Relaxed surfaces of Rb2Sb4O11 (C2/m)

Miller indices refer to the conventional cell with roughly a = 19.6 Å, b = 7.6 Å, c = 7.2 Å, beta = 95.2°. A slab's termination, or an adsorbate's site, needn't be the most stable one. Unless it was free, the lattice is the bulk crystal's, which may come from another functional.

A (001) slab with H added as an adsorbate (1 H, 22 O, 4 Rb and 8 Sb atoms), relaxed in r2SCAN with the first 18 atoms held:
35
Lattice="7.6043 0 0 -3.8022 9.8063 0 0 0 23.1123" pbc="T T F"
O 3.799 9.335 5.89
Rb 0 5.162 7.037
O 0.003 2.484 7.526
Sb 3.802 8.745 7.592
O -2.207 7.813 8.061
O 2.206 7.812 8.061
Rb 3.81 0.417 8.477
O 2.133 5.222 9.09
O 5.471 5.223 9.09
O -0.002 0.114 9.187
Sb 0.002 2.125 9.318
O -0.001 7.23 9.316
O 1.93 2.364 9.822
O 5.676 2.365 9.82
Sb -1.831 7.014 9.878
Sb 1.83 7.014 9.878
O 0.001 3.916 10.319
O 3.802 7.234 10.294
Sb 1.962 4.133 10.741
Sb 5.644 4.131 10.742
O -1.882 8.794 10.803
O 1.88 8.794 10.801
Sb 3.801 9.094 11.185
O 3.802 3.96 11.27
O 0 1.239 11.435
O -1.658 5.941 11.524
O 1.658 5.942 11.523
Rb 3.788 1.056 12.084
O 1.668 3.282 12.534
O 5.941 3.273 12.533
O 3.793 8.546 13.019
Sb 0.011 2.433 13.172
Rb 3.803 5.788 13.505
H 3.837 9.408 13.595
O 0.105 0.912 14.268

A (001) slab (22 O, 4 Rb and 8 Sb atoms), relaxed in r2SCAN with the first 18 atoms held:
34
Lattice="7.6043 0 0 -3.8022 9.8063 0 0 0 23.1123" pbc="T T F"
O 3.799 9.335 5.89
Rb 0 5.162 7.037
O 0.003 2.484 7.526
Sb 3.802 8.745 7.592
O -2.207 7.813 8.061
O 2.206 7.812 8.061
Rb 3.81 0.417 8.477
O 2.133 5.222 9.09
O 5.471 5.223 9.09
O -0.002 0.114 9.187
Sb 0.002 2.125 9.318
O -0.001 7.23 9.316
O 1.93 2.364 9.822
O 5.676 2.365 9.82
Sb -1.831 7.014 9.878
Sb 1.83 7.014 9.878
O 0.001 3.916 10.319
O 3.802 7.234 10.294
Sb 1.972 4.136 10.734
Sb 5.633 4.136 10.733
O -1.873 8.786 10.792
O 1.871 8.785 10.791
O 3.803 3.921 11.296
Sb 3.801 9.024 11.293
O 0.001 1.229 11.426
O -1.668 5.928 11.522
O 1.668 5.928 11.522
Rb 3.8 0.918 12.137
O 1.596 3.339 12.552
O 6.009 3.338 12.552
Sb 0 2.405 13.02
O 3.801 8.664 13.085
Rb 3.801 5.99 13.573
O 0.001 1.812 14.72

A (001) slab (22 O, 4 Rb and 8 Sb atoms), relaxed in HSE06+D4 with the first 18 atoms held:
34
Lattice="7.6043 0 0 -3.8022 9.8063 0 0 0 23.1123" pbc="T T F"
O 3.799 9.335 5.89
Rb 0 5.162 7.037
O 0.003 2.484 7.526
Sb 3.802 8.745 7.592
O -2.207 7.813 8.061
O 2.206 7.812 8.061
Rb 3.81 0.417 8.477
O 2.133 5.222 9.09
O 5.471 5.223 9.09
O -0.002 0.114 9.187
Sb 0.002 2.125 9.318
O -0.001 7.23 9.316
O 1.93 2.364 9.822
O 5.676 2.365 9.82
Sb -1.831 7.014 9.878
Sb 1.83 7.014 9.878
O 0.001 3.916 10.319
O 3.802 7.234 10.294
Sb 1.974 4.137 10.717
Sb 5.631 4.137 10.716
O -1.885 8.778 10.779
O 1.883 8.778 10.778
O 3.803 3.931 11.264
Sb 3.801 9.024 11.267
O 0.001 1.224 11.403
O -1.67 5.921 11.502
O 1.67 5.921 11.502
Rb 3.799 0.887 12.156
O 1.588 3.337 12.517
O 6.017 3.337 12.516
Sb 0 2.412 12.973
O 3.801 8.66 13.049
Rb 3.802 6.005 13.56
O 0.001 1.803 14.659

A (001) slab with H added as an adsorbate (1 H, 22 O, 4 Rb and 8 Sb atoms, net moment 1 μB), relaxed in HSE06+D4 with the first 18 atoms held:
35
Lattice="7.6043 0 0 -3.8022 9.8063 0 0 0 23.1123" pbc="T T F"
O 3.799 9.335 5.89
Rb 0 5.162 7.037
O 0.003 2.484 7.526
Sb 3.802 8.745 7.592
O -2.207 7.813 8.061
O 2.206 7.812 8.061
Rb 3.81 0.417 8.477
O 2.133 5.222 9.09
O 5.471 5.223 9.09
O -0.002 0.114 9.187
Sb 0.002 2.125 9.318
O -0.001 7.23 9.316
O 1.93 2.364 9.822
O 5.676 2.365 9.82
Sb -1.831 7.014 9.878
Sb 1.83 7.014 9.878
O 0.001 3.916 10.319
O 3.802 7.234 10.294
Sb 1.962 4.131 10.722
Sb 5.644 4.128 10.724
O -1.894 8.785 10.787
O 1.891 8.785 10.785
O 3.802 3.994 11.221
Sb 3.8 9.101 11.161
O -0.001 1.238 11.404
O -1.658 5.932 11.503
O 1.658 5.933 11.502
Rb 3.78 1.062 12.096
O 1.669 3.271 12.485
O 5.94 3.256 12.483
O 3.792 8.554 12.982
Sb 0.013 2.462 13.15
Rb 3.803 5.818 13.466
H 3.849 9.416 13.552
O 0.138 0.914 14.201
